Relaxed structures: YBiO4

Films of YBiO4 with (001) faces were cut to different thicknesses. Each has the bulk's composition, and bare surfaces. Indices refer to the conventional cell of the ordered crystal (P2/c). The in-plane lattice was held at the bulk's, and all atoms relaxed.

YBiO4 (P2/c), relaxed in r2SCAN+D3(BJ):
{"group": "P2/c", "cell": {"a": 5.236, "b": 5.484, "c": 5.452, "beta": 94.07}, "sites": [["Bi", "2f", 0.5, 0.2826, 0.25], ["O", "4g", 0.2448, 0.0573, 0.0688], ["O", "4g", 0.2524, 0.4514, 0.476], ["Y", "2e", 0, 0.2356, 0.75]]}

The (001) surface of YBiO4 (P2/c), 5.4 Å film, relaxed in r2SCAN:
12
Lattice="5.2513 0 0 0 5.51 0 0 0 18.1984" pbc="T T F"
O 1.065 0.036 6.728
O 3.365 2.719 6.728
Bi 2.215 4.132 7.538
Y 4.841 1.377 7.863
O 0.823 3.087 8.59
O 3.607 5.178 8.59
O 0.823 0.332 9.608
O 3.607 2.423 9.608
Y 4.841 4.132 10.335
Bi 2.215 1.377 10.66
O 1.065 2.791 11.471
O 3.365 5.473 11.471

The (001) surface of YBiO4 (P2/c), 5.4 Å film, relaxed in PBEsol:
12
Lattice="5.2376 0 0 0 5.4792 0 0 0 18.1984" pbc="T T F"
O 1.054 0.033 6.73
O 3.365 2.707 6.73
Bi 2.209 4.109 7.568
Y 4.828 1.37 7.852
O 0.818 3.047 8.617
O 3.601 5.172 8.617
O 0.818 0.307 9.581
O 3.601 2.432 9.581
Y 4.828 4.109 10.346
Bi 2.209 1.37 10.63
O 1.054 2.772 11.469
O 3.365 5.446 11.469

The (001) surface of YBiO4 (P2/c), 5.4 Å film, relaxed in r2SCAN+D3(BJ):
12
Lattice="5.2349 0 0 0 5.4856 0 0 0 18.1984" pbc="T T F"
O 1.06 0.036 6.721
O 3.357 2.707 6.721
Bi 2.208 4.114 7.542
Y 4.825 1.371 7.855
O 0.823 3.069 8.597
O 3.593 5.159 8.597
O 0.823 0.327 9.601
O 3.593 2.416 9.601
Y 4.825 4.114 10.344
Bi 2.208 1.371 10.656
O 1.06 2.779 11.478
O 3.357 5.45 11.478

The (001) surface of YBiO4 (P2/c), 5.4 Å film, relaxed in HSE06:
12
Lattice="5.2158 0 0 0 5.4976 0 0 0 18.1984" pbc="T T F"
O 1.064 0.035 6.729
O 3.337 2.713 6.729
Bi 2.2 4.123 7.519
Y 4.808 1.374 7.881
O 0.819 3.097 8.571
O 3.581 5.149 8.571
O 0.819 0.348 9.627
O 3.581 2.4 9.627
Y 4.808 4.123 10.317
Bi 2.2 1.374 10.68
O 1.064 2.784 11.469
O 3.337 5.462 11.469

The (001) surface of YBiO4 (P2/c), 8.2 Å film, relaxed in r2SCAN:
18
Lattice="5.2513 0 0 0 5.51 0 0 0 20.9171" pbc="T T F"
O 3.307 2.757 6.687
O 0.96 5.453 6.694
Bi 2.136 4.106 7.595
Y 4.759 1.353 7.787
O 3.49 5.228 8.644
O 0.788 2.988 8.666
O 3.474 2.49 9.45
O 0.783 0.235 9.461
Bi 2.112 1.389 10.459
Y 4.738 4.129 10.459
O 3.441 0.235 11.456
O 0.751 2.49 11.467
O 3.437 2.988 12.251
O 0.735 5.228 12.273
Y 4.717 1.353 13.13
Bi 2.089 4.106 13.322
O 0.918 2.757 14.23
O 3.265 5.453 14.223

The (001) surface of YBiO4 (P2/c), 8.2 Å film, relaxed in PBEsol:
18
Lattice="5.2376 0 0 0 5.4792 0 0 0 20.9171" pbc="T T F"
O 3.325 2.74 6.694
O 0.963 5.411 6.708
Bi 2.15 4.076 7.629
Y 4.764 1.342 7.79
O 0.8 2.948 8.707
O 3.504 5.218 8.668
O 3.479 2.498 9.431
O 0.791 0.222 9.454
Bi 2.107 1.405 10.459
Y 4.726 4.119 10.459
O 3.423 0.222 11.464
O 0.734 2.498 11.486
O 3.414 2.948 12.21
O 0.71 5.218 12.249
Y 4.687 1.342 13.127
Bi 2.064 4.076 13.288
O 0.889 2.74 14.223
O 3.251 5.411 14.209

The (001) surface of YBiO4 (P2/c), 8.2 Å film, relaxed in r2SCAN+D3(BJ):
18
Lattice="5.2349 0 0 0 5.4856 0 0 0 20.9171" pbc="T T F"
O 3.285 2.75 6.687
O 0.944 5.433 6.69
Bi 2.116 4.092 7.603
Y 4.732 1.35 7.782
O 0.77 2.974 8.668
O 3.464 5.211 8.658
O 3.452 2.48 9.449
O 0.774 0.227 9.454
Bi 2.106 1.365 10.459
Y 4.723 4.101 10.459
O 3.438 0.227 11.463
O 0.76 2.48 11.468
O 3.442 2.974 12.249
O 0.748 5.211 12.259
Y 4.714 1.35 13.135
Bi 2.096 4.092 13.314
O 0.927 2.75 14.23
O 3.268 5.433 14.227

The (001) surface of YBiO4 (P2/c), 8.2 Å film, relaxed in HSE06:
18
Lattice="5.2158 0 0 0 5.4976 0 0 0 20.9171" pbc="T T F"
O 3.273 2.751 6.693
O 0.954 5.444 6.698
Bi 2.115 4.098 7.577
Y 4.722 1.351 7.8
O 0.781 2.998 8.644
O 3.454 5.202 8.63
O 0.774 0.247 9.474
O 3.444 2.471 9.466
Bi 2.098 1.377 10.459
Y 4.706 4.116 10.459
O 3.422 0.247 11.444
O 0.752 2.471 11.452
O 3.416 2.998 12.273
O 0.743 5.202 12.287
Y 4.69 1.351 13.117
Bi 2.081 4.098 13.34
O 0.923 2.751 14.224
O 3.242 5.444 14.219

The (001) surface of YBiO4 (P2/c), 10.9 Å film, relaxed in r2SCAN:
24
Lattice="5.2513 0 0 0 5.51 0 0 0 23.6359" pbc="T T F"
O 3.18 2.778 6.668
O 0.848 5.487 6.669
Bi 2.014 4.133 7.567
Y 4.64 1.378 7.777
O 0.646 3.045 8.639
O 3.382 5.221 8.637
O 0.669 0.301 9.434
O 3.357 2.457 9.433
Y 4.637 4.135 10.398
Bi 2.012 1.381 10.505
O 3.328 0.196 11.51
O 0.693 2.561 11.512
O 3.326 2.949 12.124
O 0.692 5.314 12.126
Bi 2.007 4.129 13.131
Y 4.633 1.375 13.238
O 0.662 3.053 14.203
O 3.351 5.209 14.202
O 0.637 0.289 14.999
O 3.373 2.465 14.997
Y 4.631 4.132 15.859
Bi 2.005 1.377 16.069
O 3.171 0.023 16.967
O 0.84 2.732 16.968

The (001) surface of YBiO4 (P2/c), 10.9 Å film, relaxed in PBEsol:
24
Lattice="5.2376 0 0 0 5.4792 0 0 0 23.6359" pbc="T T F"
O 3.184 2.769 6.687
O 0.837 5.45 6.688
Bi 2.01 4.109 7.613
Y 4.629 1.37 7.787
O 0.642 3.004 8.682
O 3.38 5.216 8.679
O 0.667 0.279 9.427
O 3.351 2.463 9.425
Y 4.626 4.112 10.411
Bi 2.008 1.374 10.51
O 3.325 0.183 11.53
O 0.685 2.558 11.534
O 3.323 2.921 12.102
O 0.684 5.297 12.106
Bi 2.001 4.105 13.126
Y 4.621 1.367 13.225
O 0.657 3.016 14.211
O 3.342 5.2 14.209
O 0.629 0.263 14.957
O 3.367 2.476 14.954
Y 4.617 4.109 15.849
Bi 1.998 1.37 16.023
O 3.172 0.029 16.948
O 0.825 2.71 16.949

The (001) surface of YBiO4 (P2/c), 10.9 Å film, relaxed in r2SCAN+D3(BJ):
24
Lattice="5.2349 0 0 0 5.4856 0 0 0 23.6359" pbc="T T F"
O 3.169 2.767 6.671
O 0.842 5.462 6.671
Bi 2.005 4.114 7.58
Y 4.623 1.371 7.777
O 0.642 3.026 8.652
O 3.368 5.203 8.651
O 0.667 0.294 9.434
O 3.343 2.45 9.433
Y 4.622 4.115 10.404
Bi 2.005 1.373 10.506
O 3.317 0.193 11.515
O 0.69 2.55 11.516
O 3.317 2.936 12.12
O 0.689 5.292 12.121
Bi 2.002 4.113 13.129
Y 4.62 1.37 13.232
O 0.664 3.035 14.203
O 3.34 5.192 14.202
O 0.639 0.283 14.985
O 3.364 2.459 14.984
Y 4.619 4.114 15.859
Bi 2.001 1.372 16.055
O 3.165 0.024 16.965
O 0.838 2.719 16.965

The (001) surface of YBiO4 (P2/c), 10.9 Å film, relaxed in HSE06:
24
Lattice="5.2158 0 0 0 5.4976 0 0 0 23.6359" pbc="T T F"
O 3.155 2.767 6.671
O 0.852 5.479 6.675
Bi 2.004 4.122 7.546
Y 4.611 1.375 7.795
O 0.646 3.06 8.619
O 3.355 5.192 8.619
O 3.333 2.438 9.448
O 0.664 0.321 9.454
Y 4.607 4.127 10.389
Bi 2 1.38 10.512
O 3.3 0.201 11.496
O 0.694 2.55 11.499
O 3.298 2.947 12.137
O 0.692 5.296 12.14
Bi 1.992 4.118 13.124
Y 4.601 1.371 13.247
O 0.659 3.06 14.188
O 3.329 5.176 14.182
O 0.637 0.305 15.017
O 3.346 2.437 15.017
Y 4.597 4.123 15.841
Bi 1.988 1.376 16.09
O 3.14 0.018 16.961
O 0.838 2.73 16.965
